Relaxed structures from a DFT study of As on O's site in Ta2O5 (C2/c)

They can include metastable forms and reference structures, such as a clean host or a free molecule. Learned potentials proposed many of the starting structures, and made any amorphous part.

A periodic cell (AsO49Ta20, charge +5), relaxed in r2SCAN:
70
Lattice="6.4114 -7.3006 0.0282 -7.7548 -2.4335 5.341 -5.068 -7.3006 -5.3974" pbc="T T T"
Ta -0.778 -13.503 -4.311
O -5.409 -6.782 -4.088
Ta -3.607 -11.012 -4.008
Ta -3.572 -6.139 -4.008
O -1.798 -14.957 -3.425
O -1.719 -10.121 -3.387
O -4.247 -9.464 -2.922
O -7.09 -9.953 -2.6
O -0.784 -7.545 -2.556
O 1.882 -12.188 -2.471
O -0.678 -12.597 -2.428
O -3.207 -11.81 -2.054
O 3.159 -9.332 -2.107
O -3.264 -6.993 -2.033
Ta -7.917 -8.558 -1.503
O -6.016 -7.552 -1.525
Ta -1.502 -10.821 -1.448
Ta -1.466 -6.074 -1.44
O 0.302 -5.343 -1.356
Ta -4.243 -13.344 -1.266
O -6 -12.567 -1.321
O 0.381 -10.374 -1.301
Ta -4.217 -8.563 -1.346
As -5.799 -5.735 -1.337
Ta 2.277 -10.663 -1.209
Ta 1.992 -6.192 -1.206
O -2.43 -14.259 -0.708
O -8.838 -11.791 -0.724
O -2.467 -9.339 -0.677
O 3.966 -6.968 -0.694
O -2.622 -4.567 -0.658
O -5.064 -9.925 -0.265
O 1.412 -7.701 -0.193
O 1.479 -2.746 -0.194
O -4.968 -14.788 -0.116
O -1.525 -2.214 0.037
O -1.419 -11.914 0.058
O -7.825 -9.44 0.095
O -7.851 -14.291 0.176
O -1.445 -6.996 0.154
O -3.901 -12.428 0.633
O -10.353 -10.065 0.61
O -3.988 -7.549 0.628
O 2.456 -5.273 0.687
O -4.04 -2.861 0.656
Ta -8.471 -10.963 1.22
Ta -8.517 -6.08 1.199
O -6.707 -11.651 1.338
Ta -4.952 -10.872 1.316
Ta -2.111 -8.448 1.299
O -6.693 -6.733 1.252
O -0.322 -4.385 1.315
Ta -2.078 -3.68 1.257
O -0.376 -9.226 1.38
Ta 1.379 -8.519 1.498
Ta -4.916 -6.26 1.767
O -3.13 -10.03 1.976
O -9.64 -7.558 1.992
O -3.148 -5.205 2.025
O -5.621 -4.541 2.425
O -5.635 -9.418 2.479
O 0.756 -7.014 2.544
O -8.471 -5.098 2.76
O -2.144 -7.511 2.878
O -4.581 -2.082 3.343
O -4.672 -6.978 3.454
Ta -2.657 -10.909 3.874
Ta -2.652 -6 4.025
O -0.941 -10.181 4.066
Ta -5.613 -3.701 4.08

A periodic cell (AsO119Ta48, charge +5), relaxed in r2SCAN:
168
Lattice="-12.8228 0 -0.0563 -3.7247 7.3006 -10.7666 -3.7247 -7.3006 -10.7666" pbc="T T T"
O -17.859 -0.354 -20.906
O -7.828 0.493 -20.219
O -10.598 -0.368 -19.593
O -13.089 0.25 -19.022
O -16.007 -0.268 -18.758
O -9.499 1.968 -18.575
O -12.053 -2.095 -18.176
O -18.495 0.257 -18.199
Ta -10.345 -1.286 -17.627
O -8.4 -0.292 -17.64
Ta -16.66 1.173 -17.642
As -8.208 1.497 -17.468
O -14.898 1.912 -17.535
Ta -6.573 -1.359 -17.411
Ta -13.126 1.172 -17.43
O -17.674 -2.108 -16.873
O -11.235 0.323 -16.876
O -17.844 2.706 -16.857
O -7.447 -2.674 -16.287
O -13.763 -0.307 -16.344
O -10.232 2.674 -16.08
O -10.228 -2.169 -16.039
O -16.675 0.257 -16.046
O -12.746 -2.79 -15.503
O -6.383 -0.289 -15.484
O -12.73 2.073 -15.511
Ta -17.289 3.562 -14.97
Ta -10.932 -3.701 -14.91
Ta -17.311 -1.233 -14.902
O -9.091 0.527 -14.867
Ta -10.926 1.193 -14.914
O -15.534 2.905 -14.885
O -9.144 -4.379 -14.804
O -15.555 -1.94 -14.821
Ta -13.764 -1.262 -14.752
Ta -13.739 3.644 -14.787
Ta -7.381 -3.674 -14.71
Ta -7.325 1.006 -14.366
O -11.918 -0.359 -14.18
O -11.933 4.533 -14.186
O -5.535 -2.765 -14.141
O -5.546 2.049 -14.138
O -14.415 0.292 -13.695
O -8.015 2.714 -13.688
O -14.46 5.121 -13.681
O -14.472 -4.619 -13.61
O -8.032 -2.165 -13.581
O -17.36 -5.149 -13.354
O -10.898 2.171 -13.363
O -17.326 4.554 -13.415
O -10.923 -2.718 -13.345
O -17.363 -0.246 -13.346
O -7.044 -4.522 -12.773
O -13.44 -2.094 -12.815
O -13.392 2.798 -12.84
O -7.019 5.206 -12.819
O -7.059 0.3 -12.676
Ta -5.152 6.035 -12.264
Ta -11.649 -6.061 -12.197
Ta -5.18 -3.642 -12.196
O -16.248 -2.914 -12.161
Ta -11.577 -1.229 -12.239
O -16.155 1.995 -12.157
Ta -11.562 3.679 -12.241
Ta -8.121 -6.021 -12.055
O -9.864 -5.323 -12.125
Ta -14.473 -3.621 -12.061
O -9.812 -0.516 -12.111
Ta -14.365 1.247 -12.127
Ta -5.054 1.273 -12.129
Ta -8.023 3.652 -12.067
O -9.783 4.373 -12.148
Ta -14.461 6.061 -12.104
Ta -8.105 -1.362 -11.918
O -12.657 -4.525 -11.451
O -12.6 0.336 -11.505
O -6.166 2.768 -11.48
O -12.595 5.218 -11.488
O -6.211 -2.113 -11.427
O -15.149 -0.255 -11.066
O -8.667 2.139 -10.966
O -15.098 4.574 -10.978
O -8.718 7.033 -10.97
O -15.167 -5.084 -10.866
O -8.77 -2.815 -10.898
O -11.572 2.697 -10.677
O -5.18 5.125 -10.666
O -11.627 -7.024 -10.628
O -5.203 -4.587 -10.597
O -11.596 -2.181 -10.648
O -5.147 0.261 -10.597
O -7.701 -5.247 -10.081
O -14.117 -2.744 -10.126
O -7.687 -0.395 -10.07
O -14.072 2.063 -10.144
O -7.681 4.514 -10.123
Ta -5.875 -6.206 -9.713
Ta -12.217 1.188 -9.575
Ta -12.238 6.021 -9.562
Ta -12.301 -3.635 -9.538
Ta -5.83 -1.253 -9.503
Ta -15.129 -1.147 -9.484
O -10.453 0.482 -9.457
O -4.067 2.908 -9.46
Ta -5.827 3.632 -9.522
O -10.477 5.34 -9.451
Ta -15.087 -6.176 -9.399
O -10.533 -4.405 -9.393
O -4.051 -1.949 -9.406
Ta -8.678 1.203 -9.374
Ta -15.098 3.581 -9.424
Ta -8.698 6.064 -9.411
Ta -8.764 -3.75 -9.272
O -6.821 -2.863 -8.75
O -13.268 -0.348 -8.812
O -6.847 2.092 -8.781
O -13.279 4.507 -8.808
O -13.42 -5.156 -8.743
O -2.956 0.298 -8.256
O -9.362 2.701 -8.26
O -9.336 -2.182 -8.221
O -2.973 5.094 -8.244
O -12.285 -2.68 -7.964
O -12.23 2.134 -7.978
O -5.761 4.632 -7.955
O -5.86 -0.309 -7.92
O -3.235 -4.942 -7.84
O -14.788 -2.042 -7.525
O -14.762 2.77 -7.451
O -8.32 -4.549 -7.399
O -8.353 0.351 -7.413
Ta -12.878 -1.134 -6.875
Ta -12.894 3.6 -6.889
Ta -6.608 -3.534 -6.819
Ta -6.507 1.23 -6.827
O -11.149 4.372 -6.771
O -4.716 -3.072 -6.705
Ta -9.372 -1.159 -6.671
O -11.138 -0.44 -6.745
Ta -2.966 1.233 -6.659
O -4.737 1.937 -6.741
Ta -9.396 3.61 -6.66
Ta -2.835 -3.392 -6.596
O -7.525 -2.054 -6.069
O -13.948 0.344 -6.132
O -7.535 2.776 -6.093
O -10.028 -2.699 -5.588
O -3.615 -0.311 -5.561
O -10.063 2.149 -5.558
O -13.043 -2.225 -5.365
O -12.937 2.695 -5.287
O -6.529 0.29 -5.238
O -2.737 -2.88 -4.734
O -9.041 -0.346 -4.722
O -2.636 2.1 -4.708
Ta -13.621 1.204 -4.171
O -5.438 -1.929 -4.058
Ta -7.201 -1.177 -4.095
O -11.85 0.48 -4.087
Ta -10.083 1.19 -3.968
Ta -3.693 -1.178 -3.931
O -1.815 -0.367 -3.402
O -8.231 2.083 -3.394
O -4.353 0.306 -2.869
O -7.189 -0.26 -2.514
O -9.717 0.333 -2.04
O -12.501 -0.512 -1.426
O -2.467 0.329 -0.721

A periodic cell (AsO49Ta20, charge +5), relaxed in HSE06:
70
Lattice="6.4114 -7.3006 0.0282 -7.7548 -2.4335 5.341 -5.068 -7.3006 -5.3974" pbc="T T T"
Ta -0.689 -13.414 -4.139
Ta -3.568 -10.915 -3.951
O -5.357 -6.784 -4.036
Ta -3.594 -6.02 -4.02
O -1.777 -14.924 -3.389
O -1.769 -10.048 -3.383
O -4.337 -9.46 -2.893
O 2.107 -11.869 -2.822
O -0.768 -12.424 -2.592
O -7.095 -9.878 -2.632
O -0.785 -7.528 -2.603
O -3.275 -11.815 -2.05
O 3.103 -9.278 -2.088
O -3.267 -6.922 -2.089
Ta -1.383 -10.96 -1.475
Ta -7.787 -8.436 -1.466
Ta -1.421 -6.053 -1.482
Ta -4.293 -13.348 -1.356
O -6.1 -12.663 -1.391
Ta 2.268 -10.787 -1.391
Ta -4.166 -8.444 -1.399
O 0.419 -10.384 -1.26
O 0.344 -5.397 -1.305
O -5.994 -7.765 -1.186
Ta 2.054 -6.176 -0.98
O -2.48 -14.226 -0.745
O -8.882 -11.823 -0.732
O -2.495 -9.404 -0.728
O 3.955 -6.946 -0.665
O -2.591 -4.549 -0.674
O -4.962 -14.818 -0.21
O 1.501 -7.783 -0.153
O 1.451 -2.691 -0.148
O -7.927 -14.348 0.014
O -1.582 -2.133 0.021
O -1.438 -11.878 0.117
O -5.055 -9.655 0.122
O -7.811 -9.427 0.097
O -1.391 -7.05 0.06
O -3.837 -7.537 0.541
O -3.983 -12.456 0.566
O -10.329 -10.024 0.615
O 2.431 -5.23 0.672
O -4.121 -3.049 0.737
Ta -8.492 -10.947 1.188
Ta -2.026 -8.503 1.178
Ta -8.575 -6.023 1.177
As -4.725 -4.809 1.185
Ta -1.935 -3.545 1.224
O -6.724 -11.678 1.281
O -6.877 -6.837 1.258
O -0.271 -4.363 1.323
Ta -4.962 -11.05 1.374
O -0.312 -9.263 1.379
Ta -5.443 -7.984 1.4
Ta 1.426 -8.518 1.581
O -3.178 -9.979 2.003
O -9.571 -7.574 1.961
O -3.154 -5.02 2.017
O -5.801 -9.49 2.531
O 0.711 -7 2.46
O -5.698 -4.453 2.523
O -2.148 -7.494 2.716
O -8.586 -5.041 2.733
O -4.788 -7.257 3.064
O -4.57 -2.077 3.348
Ta -2.688 -10.799 3.85
Ta -2.758 -6.068 3.873
O -0.964 -10.161 4.092
Ta -5.602 -3.598 4.217

A periodic cell (AsO49Ta20, charge +4, net moment 1 μB), relaxed in HSE06:
70
Lattice="6.4114 -7.3006 0.0282 -7.7548 -2.4335 5.341 -5.068 -7.3006 -5.3974" pbc="T T T"
Ta -0.689 -13.413 -4.143
Ta -3.606 -10.908 -3.966
O -5.364 -6.791 -4.034
Ta -3.601 -6.017 -4.003
O -1.761 -14.905 -3.376
O -1.78 -10.043 -3.383
O -4.344 -9.461 -2.884
O 2.098 -11.912 -2.735
O -0.757 -12.418 -2.597
O -7.092 -9.869 -2.613
O -0.776 -7.501 -2.629
O -3.285 -11.818 -2.058
O 3.083 -9.293 -2.056
O -3.255 -6.949 -2.08
Ta -1.396 -10.973 -1.481
Ta -7.791 -8.419 -1.458
Ta -1.419 -6.041 -1.468
Ta -4.318 -13.355 -1.383
O -6.126 -12.669 -1.428
Ta -4.166 -8.455 -1.382
Ta 2.235 -10.803 -1.295
O 0.34 -5.359 -1.298
O 0.391 -10.36 -1.247
O -5.985 -7.739 -1.156
Ta 2.042 -6.143 -0.967
O -8.888 -11.834 -0.759
O -2.503 -14.226 -0.739
O -2.495 -9.434 -0.727
O -2.554 -4.555 -0.665
O 3.944 -6.964 -0.647
O -4.984 -14.789 -0.176
O 1.459 -2.687 -0.164
O 1.439 -7.709 -0.147
O -7.917 -14.353 0.001
O -1.357 -7.083 0.039
O -1.452 -2.136 0.032
O -1.42 -11.916 0.105
O -7.839 -9.448 0.065
O -5.067 -9.619 0.162
O -3.766 -7.567 0.517
O -4.005 -12.424 0.568
O -10.349 -10.025 0.592
O 2.441 -5.206 0.686
O -3.937 -2.801 0.668
Ta -8.524 -10.94 1.182
Ta -1.998 -8.53 1.178
Ta -8.621 -6.023 1.171
As -4.79 -5.138 1.156
Ta -1.989 -3.52 1.228
O -6.737 -11.643 1.287
O -6.99 -6.958 1.289
O -0.297 -4.348 1.32
Ta -4.975 -11.029 1.416
O -0.279 -9.282 1.364
Ta -5.404 -7.903 1.412
Ta 1.475 -8.574 1.535
O -3.165 -9.981 2.004
O -9.605 -7.574 1.972
O -3.184 -5.044 1.964
O -5.676 -4.424 2.448
O -5.766 -9.426 2.548
O 0.741 -7.023 2.474
O -2.12 -7.508 2.702
O -8.598 -5.044 2.726
O -4.731 -7.221 3.12
O -4.561 -2.066 3.352
Ta -2.687 -10.811 3.868
Ta -2.786 -6.084 3.851
O -0.956 -10.162 4.053
Ta -5.594 -3.608 4.15

A periodic cell (AsO49Ta20, charge +3), relaxed in HSE06:
70
Lattice="6.4114 -7.3006 0.0282 -7.7548 -2.4335 5.341 -5.068 -7.3006 -5.3974" pbc="T T T"
Ta -0.688 -13.406 -4.151
Ta -3.607 -10.899 -3.977
O -5.369 -6.798 -4.04
Ta -3.599 -6.037 -4.003
O -1.757 -14.883 -3.359
O -1.779 -10.042 -3.384
O -4.338 -9.469 -2.873
O 2.076 -11.966 -2.676
O -0.767 -7.482 -2.654
O -0.748 -12.413 -2.602
O -7.091 -9.861 -2.602
O -3.29 -11.82 -2.055
O -3.244 -6.973 -2.075
O 3.072 -9.322 -2.03
O -6.154 -12.67 -1.457
Ta -1.4 -10.982 -1.478
Ta -7.794 -8.402 -1.453
Ta -1.414 -6.04 -1.462
Ta -4.347 -13.338 -1.379
Ta -4.173 -8.466 -1.363
O 0.341 -5.343 -1.292
Ta 2.2 -10.869 -1.227
O 0.372 -10.338 -1.248
O -5.981 -7.716 -1.156
Ta 2.042 -6.127 -0.969
O -8.893 -11.835 -0.778
O -2.525 -14.226 -0.736
O -2.491 -9.46 -0.726
O -2.501 -4.547 -0.665
O 3.944 -6.978 -0.631
O 1.468 -2.688 -0.177
O -5.003 -14.766 -0.149
O 1.42 -7.671 -0.132
O -7.916 -14.349 -0.011
O -7.855 -9.465 0.036
O -1.332 -7.103 0.025
O -1.398 -2.155 0.048
O -1.4 -11.944 0.102
O -5.077 -9.589 0.191
O -3.717 -7.588 0.493
O -4.018 -12.395 0.576
O -10.361 -10.026 0.579
O 2.453 -5.196 0.697
O -3.861 -2.695 0.665
As -4.819 -5.219 1.05
Ta -8.538 -10.935 1.168
Ta -1.99 -8.548 1.179
Ta -8.647 -6.029 1.167
Ta -2.003 -3.533 1.247
O -6.743 -11.617 1.293
O -7.071 -7.059 1.284
O -0.293 -4.345 1.33
O -0.262 -9.284 1.356
Ta -5.379 -7.804 1.418
Ta -4.982 -10.999 1.464
Ta 1.49 -8.57 1.53
O -3.197 -5.055 1.917
O -3.148 -9.992 2.01
O -9.638 -7.572 1.979
O -5.646 -4.392 2.388
O 0.743 -7.019 2.493
O -5.723 -9.379 2.571
O -2.108 -7.519 2.694
O -8.59 -5.061 2.726
O -4.697 -7.185 3.179
O -4.561 -2.048 3.358
Ta -2.826 -6.094 3.823
Ta -2.701 -10.844 3.889
O -0.964 -10.183 4.034
Ta -5.595 -3.624 4.076

A periodic cell (AsO49Ta20, charge +2, net moment 1 μB), relaxed in HSE06:
70
Lattice="6.4114 -7.3006 0.0282 -7.7548 -2.4335 5.341 -5.068 -7.3006 -5.3974" pbc="T T T"
Ta -0.763 -13.401 -4.131
O -5.391 -6.797 -4.068
Ta -3.733 -11.03 -3.973
Ta -3.632 -6.119 -4.001
O -1.799 -14.963 -3.389
O -1.751 -10.058 -3.392
O 2.147 -11.812 -2.921
O -4.27 -9.493 -2.86
O -0.777 -12.419 -2.59
O -7.249 -10.036 -2.648
O -0.817 -7.511 -2.572
O 3.178 -9.234 -2.061
O -3.319 -6.925 -2.051
O -3.249 -11.807 -2.038
Ta -1.462 -10.819 -1.609
Ta 2.131 -10.731 -1.469
O 0.304 -10.116 -1.496
Ta -7.851 -8.523 -1.518
O -6.079 -7.836 -1.441
Ta -1.469 -6.049 -1.438
Ta -4.246 -13.383 -1.296
O -6.018 -12.659 -1.331
Ta -4.292 -8.493 -1.335
O 0.314 -5.406 -1.264
Ta 2.057 -6.193 -1.116
O -2.42 -14.247 -0.712
O -8.824 -11.816 -0.687
O -2.45 -9.412 -0.685
O -2.669 -4.565 -0.736
O 3.96 -6.977 -0.631
As -5.657 -5.228 -0.283
O -4.907 -14.842 -0.163
O -4.968 -9.963 -0.224
O 1.425 -7.692 -0.152
O 1.458 -2.728 -0.092
O -0.992 -12.017 0.009
O -7.82 -14.332 0.135
O -7.849 -9.448 0.073
O -1.495 -7.021 0.112
O -1.509 -2.252 0.058
O -3.81 -12.394 0.607
O -10.346 -10.068 0.634
O -3.984 -7.66 0.648
O -4.027 -2.826 0.608
O 2.422 -5.263 0.734
Ta -8.478 -10.906 1.2
Ta -8.578 -6.114 1.223
Ta -2.258 -3.749 1.225
Ta -2.073 -8.505 1.262
O -0.425 -4.378 1.299
O -6.678 -11.549 1.352
Ta -4.906 -10.829 1.369
O -0.333 -9.245 1.365
Ta 1.444 -8.59 1.493
O -6.829 -6.946 1.458
Ta -5.046 -6.528 1.788
O -3.088 -10.025 1.976
O -9.541 -7.598 1.972
O -3.209 -5.285 2.023
O -5.553 -9.29 2.487
O 0.783 -7.029 2.535
O -5.65 -4.767 2.619
O -8.528 -5.081 2.72
O -2.142 -7.537 2.814
O -4.63 -2.132 3.323
O -4.618 -6.988 3.615
Ta -2.73 -10.921 3.964
Ta -2.708 -6.042 3.993
O -0.959 -10.255 4.057
Ta -5.62 -3.713 4.099

A periodic cell (AsO49Ta20, charge +1), relaxed in HSE06:
70
Lattice="6.4114 -7.3006 0.0282 -7.7548 -2.4335 5.341 -5.068 -7.3006 -5.3974" pbc="T T T"
Ta -0.765 -13.408 -4.133
Ta -3.695 -11.014 -3.955
O -5.382 -6.773 -4.046
Ta -3.624 -6.085 -3.977
O -1.788 -14.956 -3.38
O -1.751 -10.058 -3.376
O 2.195 -11.77 -2.942
O -4.244 -9.487 -2.831
O -0.802 -12.396 -2.62
O -7.263 -10.057 -2.632
O -0.806 -7.52 -2.553
O -3.248 -11.804 -2.017
O 3.196 -9.249 -2.037
O -3.313 -6.917 -2.032
Ta -1.443 -10.844 -1.551
O 0.315 -10.103 -1.472
Ta -7.875 -8.544 -1.501
O -6.092 -7.942 -1.479
Ta 2.117 -10.752 -1.424
Ta -1.455 -6.05 -1.429
Ta -4.245 -13.376 -1.284
O -6.018 -12.666 -1.322
Ta -4.285 -8.487 -1.307
O 0.319 -5.388 -1.262
Ta 2.078 -6.142 -1.155
O -2.411 -14.247 -0.694
O -8.823 -11.814 -0.673
O -2.438 -9.417 -0.677
O -2.639 -4.564 -0.724
O 3.965 -6.968 -0.633
As -5.623 -5.339 -0.415
O -4.896 -14.853 -0.167
O -4.943 -9.965 -0.188
O 1.441 -7.636 -0.136
O 1.459 -2.707 -0.074
O -1.01 -12.027 -0.004
O -7.816 -14.333 0.13
O -7.853 -9.453 0.096
O -1.47 -7.019 0.122
O -1.472 -2.236 0.075
O -3.814 -12.407 0.62
O -3.982 -2.775 0.611
O -10.341 -10.058 0.658
O -3.936 -7.664 0.671
O 2.435 -5.241 0.73
Ta -8.486 -10.925 1.223
Ta -8.54 -6.113 1.229
Ta -2.226 -3.733 1.225
O -6.685 -11.57 1.347
Ta -2.072 -8.501 1.277
O -0.396 -4.359 1.321
Ta -4.907 -10.866 1.389
O -0.32 -9.236 1.354
Ta 1.452 -8.567 1.471
O -6.819 -6.909 1.527
Ta -5.016 -6.401 1.7
O -3.088 -10.019 1.986
O -9.516 -7.602 1.979
O -3.173 -5.268 2.025
O -5.579 -9.361 2.513
O 0.799 -7.018 2.547
O -8.517 -5.062 2.722
O -5.63 -4.725 2.654
O -2.104 -7.534 2.827
O -4.634 -2.113 3.332
O -4.595 -6.992 3.57
Ta -2.733 -10.92 3.963
Ta -2.721 -6.042 3.994
O -0.966 -10.23 4.06
Ta -5.626 -3.675 4.126

A periodic cell (AsO49Ta20, net moment 1 μB), relaxed in HSE06:
70
Lattice="6.4114 -7.3006 0.0282 -7.7548 -2.4335 5.341 -5.068 -7.3006 -5.3974" pbc="T T T"
Ta -0.798 -13.385 -4.088
O -5.387 -6.712 -3.995
Ta -3.604 -6.05 -3.985
Ta -3.678 -10.903 -3.876
O -1.808 -14.967 -3.401
O -1.767 -10.054 -3.365
O 2.25 -11.718 -2.998
O -4.242 -9.404 -2.782
O -7.337 -10.091 -2.649
O -0.697 -7.544 -2.563
O -0.827 -12.418 -2.548
O -3.15 -6.955 -2.124
O -3.278 -11.796 -2.006
O 3.193 -9.279 -2.036
Ta -7.951 -8.572 -1.496
O -6.187 -8.06 -1.518
Ta -1.406 -6.057 -1.465
Ta -1.473 -10.871 -1.425
Ta 2.143 -10.781 -1.407
O 0.336 -10.224 -1.397
Ta -4.26 -13.384 -1.295
O -6.033 -12.669 -1.34
O 0.365 -5.366 -1.301
Ta -4.319 -8.328 -1.22
Ta 2.108 -6.122 -1.16
O -2.516 -4.533 -0.756
O -2.444 -14.248 -0.702
O -8.85 -11.844 -0.707
O -2.441 -9.35 -0.686
As -5.172 -5.744 -0.712
O 3.974 -6.964 -0.618
O -4.918 -14.894 -0.22
O -4.931 -9.924 -0.173
O 1.438 -7.626 -0.142
O 1.444 -2.709 -0.096
O -7.835 -14.325 0.139
O -1.412 -11.896 0.109
O -7.894 -9.484 0.092
O -1.47 -7 0.111
O -1.492 -2.199 0.104
O -3.936 -12.465 0.641
O -10.347 -10.072 0.619
O -4.018 -2.837 0.578
O 2.443 -5.2 0.738
O -3.926 -7.752 0.796
Ta -8.487 -10.965 1.237
Ta -8.544 -6.062 1.217
Ta -2.182 -3.734 1.207
O -6.694 -11.599 1.32
O -0.325 -9.244 1.325
Ta -2.098 -8.494 1.271
Ta -4.917 -10.874 1.367
Ta 1.432 -8.578 1.437
O -6.805 -6.839 1.44
O -0.364 -4.326 1.362
Ta -5.033 -6.229 1.68
O -9.499 -7.628 1.94
O -3.078 -10.053 2.003
O -3.165 -5.272 1.998
O 0.796 -7.034 2.534
O -5.588 -9.42 2.553
O -5.641 -4.647 2.575
O -2.059 -7.548 2.842
O -8.532 -5.103 2.777
O -4.687 -2.13 3.312
O -4.555 -7.031 3.478
Ta -2.755 -10.916 3.958
Ta -2.722 -6.07 3.984
O -0.978 -10.236 4.068
Ta -5.644 -3.664 4.169

A periodic cell (AsO49Ta20, charge -1), relaxed in HSE06:
70
Lattice="6.4114 -7.3006 0.0282 -7.7548 -2.4335 5.341 -5.068 -7.3006 -5.3974" pbc="T T T"
Ta -0.808 -13.375 -4.11
O -5.394 -6.695 -3.985
Ta -3.601 -6.049 -3.982
Ta -3.67 -10.875 -3.861
O -1.794 -14.962 -3.394
O -1.772 -10.038 -3.355
O 2.271 -11.719 -2.989
O -4.242 -9.4 -2.76
O -0.87 -12.385 -2.586
O -7.325 -10.088 -2.633
O -0.687 -7.541 -2.56
O -3.148 -6.963 -2.116
O -3.291 -11.79 -1.998
O 3.182 -9.31 -2.019
Ta -7.945 -8.566 -1.487
O -6.173 -8.062 -1.509
O -6.047 -12.685 -1.357
Ta -1.463 -10.873 -1.409
Ta 2.128 -10.84 -1.361
O 0.331 -10.197 -1.381
Ta -1.414 -6.055 -1.448
Ta -4.268 -13.365 -1.272
O 0.356 -5.374 -1.284
Ta -4.305 -8.308 -1.182
Ta 2.122 -6.069 -1.195
O -2.431 -14.246 -0.687
O -8.847 -11.834 -0.712
O -2.435 -9.346 -0.679
As -5.285 -5.72 -0.749
O -2.45 -4.509 -0.75
O 3.974 -6.956 -0.626
O -4.92 -14.899 -0.217
O -4.924 -9.932 -0.152
O 1.455 -7.59 -0.125
O 1.449 -2.693 -0.088
O -7.832 -14.319 0.129
O -1.468 -11.878 0.13
O -7.886 -9.472 0.101
O -1.481 -7.013 0.121
O -1.479 -2.174 0.129
O -3.961 -12.482 0.644
O -10.346 -10.066 0.621
O -4.001 -2.819 0.592
O 2.441 -5.185 0.732
O -3.926 -7.789 0.82
Ta -8.501 -10.952 1.241
Ta -8.494 -6.101 1.241
Ta -2.158 -3.715 1.21
O -6.711 -11.606 1.305
O -0.309 -9.241 1.335
Ta -2.087 -8.522 1.283
Ta -4.927 -10.906 1.377
Ta 1.448 -8.546 1.432
O -0.351 -4.317 1.371
O -6.814 -6.859 1.51
Ta -4.967 -6.177 1.518
O -9.5 -7.645 1.948
O -3.075 -10.071 2.004
O -3.13 -5.265 1.979
O -5.586 -9.444 2.564
O 0.812 -7.029 2.555
O -5.608 -4.636 2.56
O -2.064 -7.56 2.841
O -8.534 -5.11 2.793
O -4.675 -2.117 3.325
O -4.568 -7.004 3.471
Ta -2.77 -10.932 3.95
Ta -2.759 -6.074 3.966
O -0.987 -10.246 4.052
Ta -5.643 -3.67 4.131

A periodic cell (AsO49Ta20, charge +5), relaxed in DD-RSH-CAM:
70
Lattice="6.4114 -7.3006 0.0282 -7.7548 -2.4335 5.341 -5.068 -7.3006 -5.3974" pbc="T T T"
Ta -0.694 -13.409 -4.149
O -5.36 -6.748 -4.047
Ta -3.592 -6.017 -4.013
Ta -3.555 -10.913 -3.946
O -1.778 -14.911 -3.378
O -1.767 -10.038 -3.375
O -4.317 -9.475 -2.874
O 2.122 -11.874 -2.809
O -7.103 -9.861 -2.652
O -0.782 -12.408 -2.617
O -0.797 -7.516 -2.622
O -3.269 -11.825 -2.057
O 3.095 -9.285 -2.095
O -3.271 -6.934 -2.093
Ta -1.38 -10.968 -1.479
Ta -7.783 -8.437 -1.471
Ta -1.429 -6.059 -1.491
O -6.09 -12.688 -1.387
Ta 2.273 -10.794 -1.387
Ta -4.16 -8.453 -1.391
Ta -4.281 -13.353 -1.347
O 0.422 -10.417 -1.255
O 0.337 -5.438 -1.298
O -5.99 -7.796 -1.196
Ta 2.052 -6.184 -0.975
O -2.482 -14.231 -0.737
O -8.88 -11.823 -0.725
O -2.496 -9.417 -0.717
O 3.954 -6.955 -0.66
O -2.585 -4.546 -0.671
O -4.948 -14.81 -0.192
O 1.516 -7.781 -0.133
O 1.473 -2.677 -0.128
O -7.94 -14.352 -0.007
O -1.416 -7.06 0.041
O -1.599 -2.139 0.003
O -1.453 -11.895 0.098
O -5.052 -9.649 0.143
O -7.822 -9.438 0.078
O -3.84 -7.556 0.538
O -3.985 -12.449 0.559
O -10.329 -10.015 0.606
O 2.43 -5.225 0.661
O -4.124 -3.054 0.742
Ta -8.492 -10.938 1.182
Ta -2.031 -8.496 1.171
Ta -8.58 -6.026 1.169
As -4.699 -4.785 1.208
Ta -1.926 -3.536 1.215
O -6.727 -11.654 1.28
O -6.904 -6.853 1.252
O -0.261 -4.329 1.319
Ta -4.964 -11.052 1.377
O -0.315 -9.229 1.385
Ta -5.452 -7.975 1.408
Ta 1.425 -8.512 1.594
O -3.177 -9.975 2.012
O -9.579 -7.568 1.969
O -3.143 -4.997 2.026
O -5.79 -9.492 2.536
O 0.725 -7.007 2.48
O -5.669 -4.44 2.535
O -2.173 -7.476 2.696
O -8.601 -5.035 2.712
O -4.809 -7.269 3.07
O -4.568 -2.076 3.345
Ta -2.691 -10.803 3.84
Ta -2.747 -6.062 3.871
O -0.966 -10.194 4.087
Ta -5.598 -3.598 4.229
